Relaxed point defects in In4Al4S5Se3 (Cc)

Each is one defect in a periodic cell, named by the atoms that it adds and removes. Nearby atoms may have rearranged, and its site needn't be the most stable one. Unless it was free, the lattice is the bulk crystal's, which may come from another functional.

One S vacancy (Al16In16S19Se12, charge +2), relaxed in r2SCAN:
63
Lattice="0 -10.414 0 -10.5558 0 -0.0003 2.3369 0 -15.6586" pbc="T T T"
Se -0.767 -4.234 -14.581
Se -6.2 -9.635 -14.467
Se 1.407 -7.411 -14.454
Se -3.467 -1.86 -14.547
In -1.147 -10.103 -14.247
In -4.181 -7.267 -14.185
In -5.598 -4.149 -13.96
In 1.605 -1.852 -13.655
Al 0.8 -5.468 -13.427
Al -7.597 -8.415 -12.952
Al -2.147 -3.131 -12.975
Al -4.799 -0.539 -13.049
S -6.099 -1.965 -11.882
S -3.475 -9.598 -11.841
S -6.2 -7.128 -11.766
S -3.443 -4.543 -11.798
S 1.634 -4.522 -11.656
S -8.712 -9.861 -11.601
S -0.836 -1.879 -11.634
Al -7.464 -5.81 -10.487
Al -4.778 -3.214 -10.535
Al -2.22 -0.499 -10.514
Al 0.8 -8.776 -10.029
In -6.077 -9.484 -9.766
In -1.294 -4.039 -9.533
In -8.277 -2.287 -9.395
S -1.095 -9.44 -9.179
In -3.195 -7.188 -9.246
S -6.198 -4.41 -9.241
Se -3.487 -1.879 -9.009
Se -8.696 -7.103 -8.855
Se -4.785 -8.386 -6.717
Se 0.478 -3.206 -6.716
Se -1.957 -6.067 -6.597
Se -7.263 -0.835 -6.64
In -6.954 -6.161 -5.994
In -5.164 -3.086 -6.022
In -1.728 -0.979 -5.964
In 0.176 -8.301 -5.907
Al -5.998 -9.815 -5.215
Al -0.706 -4.602 -5.183
Al -8.724 -2.013 -5.156
Al -3.426 -7.235 -5.13
S -7.339 -8.461 -4.013
S -2.043 -3.26 -3.968
S -4.664 -0.72 -3.989
S -9.953 -5.924 -3.932
S -4.694 -5.873 -3.856
S 0.56 -0.659 -3.863
S -2.067 -8.478 -3.829
S -7.363 -3.255 -3.847
Al -3.376 -9.874 -2.641
Al -6.025 -7.236 -2.642
Al -8.665 -4.631 -2.613
Al -0.733 -2.027 -2.593
In -4.351 -3.012 -1.99
In -9.615 -8.206 -1.897
In -2.424 -6.249 -1.803
In -7.727 -1.026 -1.826
S -7.448 -6.062 -1.347
S -2.197 -0.853 -1.327
Se -4.653 -8.502 -1.122
Se -9.904 -3.262 -1.076

One S vacancy (Al16In16S19Se12, charge -2), relaxed in r2SCAN:
63
Lattice="0 -10.414 0 -10.5558 0 -0.0003 2.3369 0 -15.6586" pbc="T T T"
Se 1.847 -7.051 -14.731
Se -3.493 -1.955 -14.722
Se -5.985 -9.481 -14.564
Se -0.684 -4.249 -14.558
In -0.537 -9.361 -13.996
In -5.685 -4.353 -13.784
In 1.543 -1.876 -13.773
In -3.652 -7.106 -13.692
Al 0.6 -5.711 -13.201
Al -4.66 -0.52 -13.227
Al -7.422 -8.263 -13.102
Al -2.134 -3.062 -13.082
S -3.316 -9.539 -12.112
S -0.824 -7.021 -12.067
S 1.742 -9.618 -11.976
S -8.553 -4.412 -12.011
S -5.994 -1.864 -12.006
S -0.777 -1.664 -11.957
S -6.112 -7.023 -11.771
S -3.366 -4.382 -11.758
Al 0.211 -8.513 -10.641
Al -4.657 -2.998 -10.551
Al -1.813 -0.075 -10.646
Al -7.443 -5.714 -10.514
In 0.845 -2.833 -9.861
In -7.449 -0.539 -9.9
In -4.907 -8.945 -9.659
In -1.162 -5.321 -9.543
S -6.13 -4.242 -9.298
Se -8.989 -7.046 -9.161
Se -3.348 -1.476 -9.165
In -5.179 -3 -6.727
Se -4.713 -8.432 -6.47
Se 0.533 -3.234 -6.516
Se -7.251 -0.754 -6.462
Se -1.938 -6.01 -6.395
In -6.776 -6.237 -5.94
In -1.591 -1.033 -5.884
In 0.213 -8.141 -5.765
Al -5.953 -9.81 -4.996
Al -3.369 -7.216 -4.953
Al -0.691 -4.575 -4.991
Al -8.646 -2.03 -5.01
S -7.306 -8.406 -3.862
S -4.708 -5.805 -3.812
S -2.013 -3.166 -3.845
S -4.623 -0.702 -3.764
S -9.944 -0.633 -3.779
S -1.989 -8.441 -3.662
S -9.967 -5.903 -3.72
S -7.284 -3.276 -3.732
Al -3.33 -9.818 -2.485
Al -5.98 -7.153 -2.531
Al -8.597 -4.603 -2.496
Al -0.683 -1.955 -2.48
In -4.313 -2.99 -1.835
In -7.643 -1.02 -1.673
In -9.466 -8.233 -1.643
In -2.382 -6.114 -1.639
S -7.394 -6.007 -1.219
S -2.118 -0.795 -1.193
Se -4.596 -8.388 -1.024
Se -9.839 -3.196 -0.991

One S vacancy (Al16In16S19Se12, charge +1, atomic moments summing to 0.4 μB), relaxed in r2SCAN:
63
Lattice="0 -10.414 0 -10.5558 0 -0.0003 2.3369 0 -15.6586" pbc="T T T"
Se -0.93 -4.427 -14.608
Se -3.34 -1.774 -14.62
Se -6.078 -9.511 -14.512
Se 1.525 -7.35 -14.543
In -3.979 -7.135 -14.269
In -1.006 -10.075 -14.168
In -5.518 -4.14 -13.89
In 1.867 -1.548 -13.662
Al 0.925 -5.345 -13.629
Al -4.644 -0.42 -13.146
Al -7.473 -8.292 -12.993
Al -2.099 -3.092 -13.013
S -3.231 -9.497 -12.013
S -8.664 -4.23 -12.027
S -5.949 -1.809 -11.957
S -6.13 -6.884 -11.905
S -3.398 -4.452 -11.801
S -0.743 -1.78 -11.798
S -8.622 -9.704 -11.666
Al -7.425 -5.575 -10.654
Al -4.682 -3.113 -10.556
Al -2.066 -0.422 -10.581
Al 0.82 -8.607 -10.153
In -4.107 -7.625 -9.802
In -0.354 -3.989 -9.592
In -5.976 -10.261 -9.529
S -6.188 -4.253 -9.31
In -8.166 -2.075 -9.318
S -0.932 -9.455 -9.202
Se -8.95 -6.683 -9.155
Se -3.507 -1.64 -9.086
Se -4.906 -8.515 -6.615
Se -2.051 -6.113 -6.571
Se 0.39 -3.31 -6.542
Se -7.356 -0.943 -6.458
In 0.001 -8.267 -5.963
In -7.043 -6.335 -5.985
In -1.717 -1.089 -5.935
In -5.182 -3.153 -5.827
Al -6.093 -9.883 -5.082
Al -3.507 -7.309 -5.121
Al -0.849 -4.715 -5.073
Al -8.803 -2.132 -5.003
S -7.451 -8.524 -3.914
S -4.797 -5.947 -3.851
S -2.154 -3.322 -3.878
S -2.152 -8.559 -3.808
S 0.48 -6.007 -3.801
S -4.801 -0.802 -3.829
S 0.478 -0.741 -3.77
S -7.427 -3.366 -3.715
Al -3.446 -9.936 -2.583
Al -6.108 -7.289 -2.593
Al -8.765 -4.718 -2.506
Al -0.818 -2.105 -2.515
In -9.705 -8.303 -1.832
In -2.471 -6.29 -1.816
In -4.375 -3.097 -1.801
In -7.773 -1.083 -1.742
S -7.532 -6.152 -1.266
S -2.268 -0.91 -1.265
Se -4.699 -8.515 -1.08
Se -10.018 -3.35 -0.98

One S vacancy (Al16In16S19Se12, charge -1, atomic moments summing to 0.4 μB), relaxed in r2SCAN:
63
Lattice="0 -10.414 0 -10.5558 0 -0.0003 2.3369 0 -15.6586" pbc="T T T"
Se 1.811 -7.081 -14.66
Se -3.501 -1.936 -14.665
Se -5.975 -9.455 -14.518
Se -0.715 -4.276 -14.533
In -0.45 -9.32 -14.03
In 1.419 -1.987 -13.963
In -5.638 -4.223 -13.808
In -3.772 -7.11 -13.633
Al -4.655 -0.489 -13.173
Al 0.561 -5.728 -13.148
Al -7.431 -8.274 -13.041
Al -2.153 -3.078 -13.045
S -3.346 -9.506 -12.008
S -0.854 -7.041 -11.999
S -8.608 -4.41 -11.96
S -6.003 -1.84 -11.962
S 1.733 -9.656 -11.942
S -0.777 -1.684 -11.941
S -6.123 -7.058 -11.688
S -3.391 -4.384 -11.712
Al 0.223 -8.539 -10.611
Al -1.811 -0.11 -10.623
Al -7.45 -5.699 -10.486
Al -4.67 -2.985 -10.503
In 0.8 -2.824 -9.867
In -7.573 -0.679 -9.867
In -5.091 -9.232 -9.603
In -1.043 -5.283 -9.542
S -6.173 -4.207 -9.271
Se -9.005 -7.04 -9.122
Se -3.332 -1.468 -9.123
Se 0.563 -3.197 -6.552
Se -4.715 -8.382 -6.545
Se -1.883 -6.015 -6.466
In -5.301 -3.114 -6.518
Se -7.227 -0.747 -6.493
In -6.787 -6.224 -5.943
In -1.602 -0.991 -5.916
In 0.292 -8.141 -5.795
Al -5.921 -9.786 -5.049
Al -3.334 -7.207 -5.019
Al -0.659 -4.562 -5.048
Al -8.641 -1.991 -5.031
S -7.259 -8.39 -3.884
S -1.998 -3.172 -3.894
S -9.933 -5.891 -3.774
S -4.65 -5.801 -3.839
S -7.266 -3.245 -3.767
S -4.58 -0.68 -3.836
S -9.925 -0.607 -3.791
S -1.967 -8.43 -3.717
Al -3.307 -9.801 -2.526
Al -5.932 -7.139 -2.546
Al -8.568 -4.598 -2.538
Al -0.67 -1.956 -2.529
In -4.311 -2.966 -1.893
In -2.352 -6.142 -1.687
In -7.652 -0.991 -1.685
In -9.421 -8.163 -1.635
S -7.351 -5.976 -1.245
S -2.105 -0.797 -1.238
Se -4.563 -8.392 -1.042
Se -9.824 -3.197 -1.035

One Se vacancy (Al16In16S20Se11, charge +2), relaxed in r2SCAN:
63
Lattice="0 -10.414 0 -10.5558 0 -0.0003 2.3369 0 -15.6586" pbc="T T T"
Se 1.667 -7.189 -14.575
Se -3.596 -1.951 -14.579
Se -6.118 -9.572 -14.493
Se -0.842 -4.361 -14.5
In -0.401 -9.559 -14.41
In -5.617 -4.12 -14.08
In -4.068 -7.287 -13.906
In 1.309 -2.192 -13.911
Al 0.401 -5.829 -13.104
Al -4.845 -0.577 -13.082
Al -7.57 -8.4 -13.009
Al -2.249 -3.154 -13.008
S -0.976 -7.091 -11.844
S 1.6 -4.46 -11.753
S -6.178 -1.903 -11.835
S -8.722 -9.803 -11.676
S -3.631 -9.672 -11.717
S -3.511 -4.5 -11.706
S -0.944 -1.908 -11.656
S -6.202 -7.23 -11.638
Al 0.05 -8.802 -10.98
Al -7.122 -5.374 -11.024
Al -4.833 -3.133 -10.499
Al -2.289 -0.561 -10.467
In -5.881 -9.993 -9.642
In -1.342 -4.076 -9.582
In -3.072 -7.241 -9.544
In -8.525 -2.169 -9.529
S -6.284 -4.352 -9.28
S -1.016 -9.574 -9.234
Se -3.579 -1.851 -8.919
Se -4.795 -8.418 -6.688
Se 0.494 -3.231 -6.662
Se -1.935 -6.058 -6.569
Se -7.227 -0.865 -6.571
In -6.923 -6.238 -5.931
In -5.139 -3.068 -5.896
In -1.643 -1 -5.928
In 0.198 -8.262 -5.779
Al -5.983 -9.815 -5.161
Al -3.415 -7.251 -5.143
Al -0.709 -4.609 -5.132
Al -8.694 -2.047 -5.116
S -7.296 -8.452 -3.922
S -4.705 -5.875 -3.878
S -2.025 -3.23 -3.919
S -4.681 -0.73 -3.899
S -2.056 -8.474 -3.811
S 0.56 -5.925 -3.821
S -7.346 -3.287 -3.791
S -9.955 -0.657 -3.846
Al -3.371 -9.858 -2.608
Al -5.978 -7.207 -2.568
Al -8.647 -4.65 -2.551
Al -0.69 -2 -2.565
In -4.31 -3.047 -1.889
In -9.507 -8.233 -1.796
In -2.348 -6.177 -1.825
In -7.656 -0.985 -1.798
S -7.415 -6.045 -1.271
S -2.155 -0.823 -1.296
Se -4.603 -8.483 -1.059
Se -9.88 -3.243 -1.03

One Se vacancy (Al16In16S20Se11, charge -2, atomic moments summing to 0.8 μB), relaxed in r2SCAN:
63
Lattice="0 -10.414 0 -10.5558 0 -0.0003 2.3369 0 -15.6586" pbc="T T T"
Se -3.78 -1.988 -14.491
Se -6.424 -9.365 -14.275
Se -0.609 -4.471 -14.258
In 1.524 -2.387 -14.09
In -4.498 -6.532 -13.907
In -6.374 -3.927 -13.856
In -0.334 -10.25 -13.753
Al -2.281 -3.175 -13
Al -4.959 -0.467 -13.007
Al -7.91 -7.989 -12.858
Al 0.718 -6.031 -12.845
S -3.568 -9.617 -11.785
S -6.169 -1.907 -11.718
S -0.988 -1.83 -11.708
S 1.632 -9.656 -11.627
S -0.921 -7.02 -11.623
S -3.489 -4.513 -11.629
S -6.266 -7.082 -11.502
S 1.706 -4.438 -11.5
Al -4.817 -3.162 -10.391
Al -2.327 -0.517 -10.444
Al 0.315 -8.364 -10.347
Al -7.503 -5.697 -10.244
In -3.293 -7.417 -9.826
In -1.049 -4.382 -9.768
In -6.642 -9.358 -9.642
In -8.353 -2.086 -9.645
S -1.132 -9.551 -9.109
S -6.256 -4.272 -9.036
Se -3.512 -1.872 -8.886
Se -8.781 -7.175 -8.814
Se -4.773 -8.401 -6.793
Se 0.568 -3.239 -6.824
Se -1.914 -6.003 -6.727
Se -7.142 -0.816 -6.686
In -1.606 -0.94 -6.242
In 0.291 -8.185 -5.984
In -6.95 -6.22 -6.013
In -4.986 -2.974 -5.952
Al -3.396 -7.175 -5.29
Al -0.669 -4.581 -5.281
Al -8.614 -2.05 -5.294
Al -5.925 -9.783 -5.217
S -4.746 -5.864 -4.057
S -2.024 -3.196 -4.131
S -9.919 -0.651 -4.116
S -7.284 -8.487 -3.983
S -2.072 -8.45 -3.996
S 0.573 -5.922 -3.969
S -7.296 -3.271 -3.966
S -4.658 -0.7 -3.943
Al -0.672 -1.953 -2.823
Al -3.347 -9.809 -2.685
Al -5.97 -7.209 -2.652
Al -8.579 -4.641 -2.725
In -7.609 -0.725 -1.95
In -3.56 -4.333 -1.86
In -1.509 -6.71 -1.788
S -1.855 -0.598 -1.473
In -10.051 -9.071 -1.408
S -7.293 -5.898 -1.408
Se -9.922 -3.24 -1.316
Se -4.541 -8.412 -1.172

One Se vacancy (Al16In16S20Se11, charge -1, atomic moments summing to 0.4 μB), relaxed in r2SCAN:
63
Lattice="0 -10.414 0 -10.5558 0 -0.0003 2.3369 0 -15.6586" pbc="T T T"
Se -3.626 -1.928 -14.58
Se -6.324 -9.365 -14.348
Se -0.61 -4.521 -14.344
In -4.316 -7.122 -14.152
In -5.667 -4.032 -13.958
In 1.514 -2.411 -13.796
In -0.88 -9.616 -13.646
Al -2.188 -3.185 -13.062
Al -4.9 -0.491 -13.072
Al -7.876 -8.008 -12.91
Al 0.731 -6.055 -12.921
S -3.479 -9.651 -11.852
S -0.907 -7.146 -11.759
S -3.517 -4.517 -11.801
S -6.143 -1.924 -11.844
S -0.898 -1.85 -11.771
S 1.665 -9.692 -11.718
S -6.23 -7.081 -11.589
S 1.667 -4.455 -11.566
Al -4.808 -3.186 -10.501
Al -2.24 -0.557 -10.481
Al 0.369 -8.407 -10.41
Al -7.477 -5.693 -10.348
In -6.672 -9.319 -9.707
In -3.177 -7.406 -9.748
In -1.135 -4.27 -9.737
In -8.238 -2.094 -9.575
S -1.082 -9.572 -9.143
S -6.225 -4.282 -9.118
Se -3.451 -1.95 -8.994
Se -8.76 -7.167 -8.905
Se -4.804 -8.412 -6.77
Se 0.526 -3.253 -6.783
Se -1.924 -5.996 -6.646
Se -7.167 -0.82 -6.63
In -1.621 -0.982 -6.134
In -7.013 -6.259 -6.004
In 0.293 -8.119 -5.928
In -5.018 -2.979 -5.862
Al -3.425 -7.201 -5.252
Al -8.654 -2.058 -5.25
Al -5.937 -9.784 -5.172
Al -0.689 -4.569 -5.186
S -4.79 -5.874 -4.051
S -2.1 -8.478 -3.954
S -2.033 -3.166 -4.036
S 0.593 -0.666 -4.048
S -7.318 -8.492 -3.945
S 0.534 -5.904 -3.859
S -7.341 -3.271 -3.909
S -4.717 -0.718 -3.859
Al -0.673 -1.965 -2.686
Al -3.374 -9.828 -2.635
Al -5.996 -7.204 -2.64
Al -8.618 -4.619 -2.626
In -7.637 -0.625 -1.984
In -3.804 -4.17 -1.864
In -1.745 -6.592 -1.725
In -10.267 -8.97 -1.497
S -1.887 -0.575 -1.379
S -7.274 -5.889 -1.348
Se -9.904 -3.225 -1.158
Se -4.568 -8.391 -1.132

One Se vacancy (Al16In16S20Se11, charge -3, atomic moments summing to 0.4 μB), relaxed in r2SCAN:
63
Lattice="0 -10.414 0 -10.5558 0 -0.0003 2.3369 0 -15.6586" pbc="T T T"
Se -3.79 -1.991 -14.466
Se -6.411 -9.361 -14.251
Se -0.598 -4.458 -14.258
In 1.557 -2.417 -14.131
In -4.494 -6.503 -13.863
In -0.177 -10.278 -13.835
In -6.377 -3.935 -13.847
Al -2.276 -3.157 -12.991
Al -4.967 -0.473 -12.986
Al -7.883 -7.979 -12.846
Al 0.741 -6.027 -12.847
S -3.6 -9.629 -11.733
S -0.917 -7.036 -11.669
S -6.177 -1.921 -11.701
S -0.969 -1.826 -11.708
S 1.657 -9.659 -11.632
S -3.479 -4.518 -11.63
S -6.249 -7.085 -11.462
S 1.705 -4.433 -11.485
Al 0.314 -8.369 -10.377
Al -4.811 -3.172 -10.39
Al -2.32 -0.531 -10.445
Al -7.509 -5.7 -10.231
In -3.244 -7.399 -9.79
In -1.03 -4.383 -9.768
In -6.626 -9.35 -9.62
In -8.34 -2.064 -9.619
S -1.123 -9.554 -9.124
S -6.248 -4.278 -9.031
Se -3.485 -1.903 -8.884
Se -8.805 -7.181 -8.827
Se -4.75 -8.404 -6.829
Se 0.595 -3.283 -6.847
Se -1.882 -6.026 -6.706
Se -7.122 -0.838 -6.702
In -1.586 -0.978 -6.221
In -7.002 -6.172 -5.993
In 0.334 -8.17 -5.925
In -4.972 -3.012 -5.935
Al -5.89 -9.797 -5.253
Al -3.376 -7.207 -5.29
Al -0.621 -4.613 -5.261
Al -8.582 -2.095 -5.307
S -9.899 -0.69 -4.156
S -4.743 -5.887 -4.088
S -1.981 -3.212 -4.144
S -7.256 -8.497 -4.019
S -2.051 -8.459 -3.981
S -7.264 -3.358 -4.038
S -4.598 -0.722 -4.032
S -9.953 -5.942 -3.942
Al -0.635 -1.974 -2.827
Al -3.333 -9.846 -2.733
Al -5.951 -7.219 -2.677
Al -8.543 -4.654 -2.726
In -3.693 -4.207 -1.915
In -7.9 -0.306 -1.934
In -1.9 -6.712 -1.579
S -1.865 -0.632 -1.504
In 0.2 -8.929 -1.362
S -7.252 -5.916 -1.409
Se -9.861 -3.217 -1.317
Se -4.529 -8.455 -1.206

One Al vacancy (Al15In16S20Se12, charge -3), relaxed in r2SCAN:
63
Lattice="0 -10.414 0 -10.5558 0 -0.0003 2.3369 0 -15.6586" pbc="T T T"
Se 2.023 -6.772 -14.631
Se -3.683 -2.012 -14.568
Se -1.133 -4.702 -14.532
Se -6.023 -9.481 -14.359
In -0.339 -8.252 -13.855
In 1.571 -3.832 -13.929
In -5.746 -4.251 -13.785
In -3.336 -7.126 -13.715
Al -2.256 -3.236 -13.063
Al -7.439 -8.115 -13.011
Al -4.784 -0.571 -13.018
S 1.656 -9.481 -11.952
S -3.343 -9.746 -11.855
S -6.085 -1.993 -11.828
S -0.84 -2.036 -11.819
S -3.538 -4.52 -11.701
S -6.132 -7.004 -11.57
S -0.927 -6.956 -11.379
S 1.616 -4.457 -11.194
Al -2.089 -0.686 -10.546
Al 0.444 -8.389 -10.387
Al -4.781 -3.18 -10.379
Al -7.439 -5.747 -10.223
In -8.376 -2.1 -9.939
In -0.89 -4.532 -9.823
In -6.54 -9.452 -9.709
In -3.071 -7.686 -9.731
S -0.825 -9.815 -9.186
S -6.158 -4.328 -9.016
Se -3.509 -1.778 -8.962
Se -8.6 -7.342 -8.797
Se 0.46 -3.212 -6.781
Se -4.852 -8.425 -6.727
Se -2.018 -6.06 -6.657
Se -7.292 -0.79 -6.651
In -1.674 -1.057 -6.284
In -6.945 -6.196 -6.103
In -5.107 -2.951 -6.004
In 0.136 -8.284 -5.891
Al -0.773 -4.586 -5.258
Al -6.072 -9.777 -5.195
Al -3.477 -7.24 -5.205
Al -8.751 -2.015 -5.232
S -7.437 -8.408 -4.062
S -2.127 -3.234 -4.088
S 0.51 -5.924 -4.003
S 0.523 -0.649 -3.966
S -2.158 -8.49 -3.868
S -4.737 -5.863 -3.925
S -7.394 -3.256 -3.932
S -4.826 -0.714 -3.932
Al -3.467 -9.889 -2.664
Al -6.101 -7.207 -2.711
Al -8.71 -4.641 -2.74
Al -0.829 -1.99 -2.737
In -2.542 -6.282 -1.874
In -7.857 -0.971 -1.897
S -7.471 -5.981 -1.404
S -2.195 -0.815 -1.376
Se -9.956 -3.23 -1.279
In -4.282 -3.107 -1.311
Se -4.744 -8.46 -1.21
In -9.545 -8.177 -1.248

One Al vacancy (Al15In16S20Se12, charge -2, atomic moments summing to 0.6 μB), relaxed in r2SCAN:
63
Lattice="0 -10.414 0 -10.5558 0 -0.0003 2.3369 0 -15.6586" pbc="T T T"
Se 1.838 -7.068 -14.752
Se -0.863 -4.404 -14.553
Se -3.604 -1.954 -14.556
Se -5.987 -9.484 -14.375
In 1.745 -4.487 -13.951
In -3.803 -7.342 -13.762
In -5.621 -4.117 -13.775
In -0.615 -8.599 -13.725
Al -7.519 -8.205 -13.043
Al -2.124 -3.105 -13.029
Al -4.763 -0.568 -12.997
S 1.694 -9.562 -11.862
S -3.43 -9.689 -11.766
S -3.457 -4.466 -11.762
S -6.08 -1.996 -11.849
S -6.198 -6.941 -11.734
S -0.795 -1.881 -11.727
S -0.879 -6.962 -11.463
S 1.644 -4.356 -11.344
Al -2.117 -0.601 -10.46
Al 0.465 -8.346 -10.388
Al -4.73 -3.168 -10.411
Al -7.44 -5.674 -10.322
In -8.381 -1.98 -9.98
In -0.843 -4.499 -9.894
In -6.448 -9.328 -9.718
In -3.001 -7.475 -9.738
S -0.874 -9.675 -9.135
S -6.111 -4.348 -9.091
Se -8.567 -7.24 -8.856
Se -3.515 -1.782 -8.928
Se -4.857 -8.441 -6.74
Se 0.455 -3.259 -6.746
Se -2.012 -6.06 -6.624
Se -7.322 -0.819 -6.612
In -1.665 -1.089 -6.217
In -6.917 -6.166 -6.131
In -5.138 -2.963 -6.006
In 0.124 -8.282 -5.908
Al -6.079 -9.782 -5.198
Al -3.49 -7.258 -5.199
Al -0.779 -4.6 -5.197
Al -8.776 -2.053 -5.187
S -7.438 -8.399 -4.063
S -2.134 -3.234 -4.033
S -2.166 -8.506 -3.866
S -4.747 -5.86 -3.94
S 0.467 -5.941 -3.899
S -4.86 -0.723 -3.904
S 0.526 -0.663 -3.919
S -7.432 -3.273 -3.847
Al -3.491 -9.877 -2.657
Al -6.099 -7.192 -2.711
Al -0.825 -1.993 -2.681
Al -8.76 -4.644 -2.644
In -2.562 -6.257 -1.878
In -7.75 -0.992 -1.914
In -9.498 -8.26 -1.524
S -7.502 -6.025 -1.37
In -4.19 -3.06 -1.409
S -2.233 -0.817 -1.365
Se -4.754 -8.445 -1.191
Se -10.001 -3.227 -1.148

One In vacancy (Al16In15S20Se12, charge -1), relaxed in r2SCAN:
63
Lattice="0 -10.414 0 -10.5558 0 -0.0003 2.3369 0 -15.6586" pbc="T T T"
Se -3.588 -1.965 -14.554
Se -6.262 -9.77 -14.471
Se 1.676 -7.161 -14.549
Se -0.763 -4.335 -14.464
In 1.349 -2.053 -13.875
In -0.573 -9.377 -13.818
In -5.776 -4.289 -13.812
Al -7.522 -8.396 -13.021
Al 0.48 -5.769 -13.03
Al -2.235 -3.155 -13.006
Al -4.823 -0.576 -13.049
S -3.461 -9.698 -11.815
S -0.846 -7.143 -11.826
S -6.105 -1.942 -11.764
S -8.797 -9.728 -11.684
S -6.166 -7.13 -11.732
S -8.772 -4.47 -11.746
S -3.504 -4.543 -11.748
S -0.883 -1.944 -11.656
Al -7.461 -5.787 -10.474
Al -4.792 -3.212 -10.45
Al -2.206 -0.555 -10.46
Al 0.441 -8.386 -10.439
In -3.251 -7.407 -10.015
In -8.342 -2.182 -9.756
In -6.511 -9.314 -9.688
In -1.246 -4.201 -9.65
S -1.023 -9.538 -9.181
S -6.241 -4.387 -9.183
Se -8.713 -7.152 -8.934
Se -3.406 -1.983 -8.929
Se -4.778 -8.431 -6.696
Se 0.513 -3.229 -6.704
Se -1.955 -6.049 -6.618
Se -7.233 -0.831 -6.601
In 0.114 -8.256 -6.069
In -5.175 -3.072 -6.073
In -6.912 -6.247 -6.003
In -1.622 -1.009 -6.032
Al -5.969 -9.818 -5.164
Al -3.41 -7.244 -5.155
Al -0.695 -4.621 -5.183
Al -8.695 -2.031 -5.148
S -7.302 -8.464 -3.955
S -2.038 -3.252 -3.996
S -9.943 -5.942 -3.93
S -4.681 -5.871 -3.885
S -9.967 -0.658 -3.886
S -4.647 -0.735 -3.934
S -2.047 -8.479 -3.846
S -7.334 -3.265 -3.838
Al -3.362 -9.845 -2.623
Al -5.975 -7.223 -2.608
Al -8.628 -4.664 -2.634
Al -0.716 -2.021 -2.641
In -4.262 -2.978 -1.855
In -2.445 -6.288 -1.77
In -9.444 -8.169 -1.676
In -7.766 -1.052 -1.718
S -7.405 -6.033 -1.325
S -2.145 -0.848 -1.347
Se -4.599 -8.468 -1.097
Se -9.902 -3.274 -1.129

One interstitial S atom (Al16In16S21Se12, charge -2), relaxed in r2SCAN:
65
Lattice="0 -10.414 0 -10.5558 0 -0.0003 2.3369 0 -15.6586" pbc="T T T"
Se 1.896 -6.775 -14.49
Se -3.699 -1.741 -14.482
Se -0.947 -4.301 -14.408
S -7.663 -1.758 -14.382
Se -5.763 -9.123 -14.315
In -6.752 -4.247 -14.012
In 0.425 -0.123 -13.994
In -4.282 -6.129 -13.772
In -2.334 -8.637 -13.654
Al -5.758 -0.961 -13.473
Al 0.475 -5.567 -12.995
Al -2.303 -2.956 -12.986
Al -7.388 -8.076 -12.943
S -8.611 -4.322 -11.783
S -8.62 -9.516 -11.716
S -0.739 -6.924 -11.681
S -0.894 -1.692 -11.732
S -3.467 -4.32 -11.614
S -6.054 -6.944 -11.513
S -3.595 -9.494 -11.298
S -6.078 -1.58 -11.332
Al 0.599 -8.233 -10.417
Al -7.414 -5.604 -10.332
Al -4.751 -3.042 -10.287
Al -2.122 -0.405 -10.322
In -8.609 -2.022 -9.935
In -6.033 -9.506 -9.723
In -3.004 -7.322 -9.707
In -1.171 -4.184 -9.651
S -0.731 -9.504 -9.12
S -6.208 -4.215 -9.049
Se -8.76 -6.897 -8.86
Se -3.228 -1.933 -8.787
Se 0.692 -3.431 -6.757
Se -4.588 -8.67 -6.731
Se -1.786 -6.306 -6.692
Se -7.11 -1.066 -6.654
In 0.273 -8.538 -6.223
In -5.055 -3.318 -6.182
In -6.775 -6.46 -6.139
In -1.392 -1.222 -6.087
Al -0.517 -4.867 -5.297
Al -5.832 -10.072 -5.243
Al -3.234 -7.467 -5.199
Al -8.524 -2.27 -5.158
S -9.727 -6.265 -4.183
S -1.976 -3.569 -4.177
S -4.464 -0.984 -4.068
S -7.18 -8.732 -4.049
S -1.856 -8.676 -3.887
S -4.527 -6.107 -3.943
S -7.154 -3.527 -3.901
S -9.875 -0.975 -3.898
Al -3.177 -10.108 -2.765
Al -8.462 -5 -2.847
Al -0.69 -2.385 -2.791
Al -5.831 -7.503 -2.743
In -4.431 -3.072 -1.873
In -2.356 -6.481 -1.828
In -9.265 -8.549 -1.73
S -7.27 -6.329 -1.465
S -2.041 -1.152 -1.481
Se -9.951 -3.846 -1.388
Se -4.454 -8.753 -1.261
In -8.355 -1.348 -1.163

One interstitial S atom (Al16In16S21Se12, charge -1, atomic moments summing to 0.6 μB), relaxed in r2SCAN:
65
Lattice="0 -10.414 0 -10.5558 0 -0.0003 2.3369 0 -15.6586" pbc="T T T"
Se 1.937 -6.835 -14.521
Se -0.963 -4.448 -14.464
Se -3.695 -1.964 -14.5
Se -5.728 -9.073 -14.44
S -7.395 -1.478 -14.365
In 0.499 -0.203 -14.1
In -3.048 -8.056 -13.769
In -4.718 -5.577 -13.717
In -6.936 -3.747 -13.507
Al -5.325 -0.726 -13.229
Al 0.431 -5.736 -13.064
Al -7.362 -8.106 -12.986
Al -2.243 -3.099 -13.001
S -0.807 -7.107 -11.794
S -3.732 -9.816 -11.73
S -8.541 -9.6 -11.746
S -8.789 -4.425 -11.706
S -0.85 -1.855 -11.75
S -3.395 -4.469 -11.554
S -6.066 -6.965 -11.52
S -6.119 -1.956 -11.466
Al 0.539 -8.376 -10.534
Al -2.207 -0.551 -10.528
Al -7.479 -5.699 -10.318
Al -4.738 -3.203 -10.248
In -6.344 -9.359 -9.664
In -3.027 -7.505 -9.682
In -1.063 -4.074 -9.653
In -8.384 -2.078 -9.588
S -0.915 -9.577 -9.294
S -6.281 -4.307 -9.013
Se -8.758 -7.128 -8.911
Se -3.273 -1.952 -8.851
Se 0.735 -3.419 -6.78
Se -4.601 -8.644 -6.74
Se -1.786 -6.288 -6.73
Se -7.054 -1.046 -6.635
In 0.224 -8.559 -6.188
In -4.987 -3.295 -6.08
In -1.398 -1.202 -6.086
In -6.837 -6.4 -6.012
Al -0.493 -4.856 -5.329
Al -5.792 -10.035 -5.212
Al -3.244 -7.437 -5.216
Al -8.495 -2.248 -5.159
S -9.715 -6.232 -4.167
S -1.912 -3.528 -4.184
S -7.117 -8.693 -3.989
S -9.852 -0.915 -3.964
S -4.442 -0.938 -4.012
S -1.864 -8.64 -3.892
S -4.506 -6.08 -3.928
S -7.133 -3.514 -3.91
Al -8.462 -4.943 -2.806
Al -0.6 -2.337 -2.798
Al -3.15 -10.066 -2.708
Al -5.783 -7.449 -2.657
In -9.253 -8.58 -1.887
In -4.246 -3.148 -1.947
In -2.211 -6.424 -1.826
S -1.974 -1.127 -1.486
S -7.269 -6.281 -1.432
Se -9.902 -3.75 -1.337
Se -4.373 -8.674 -1.155
In -8.212 -1.311 -1.097
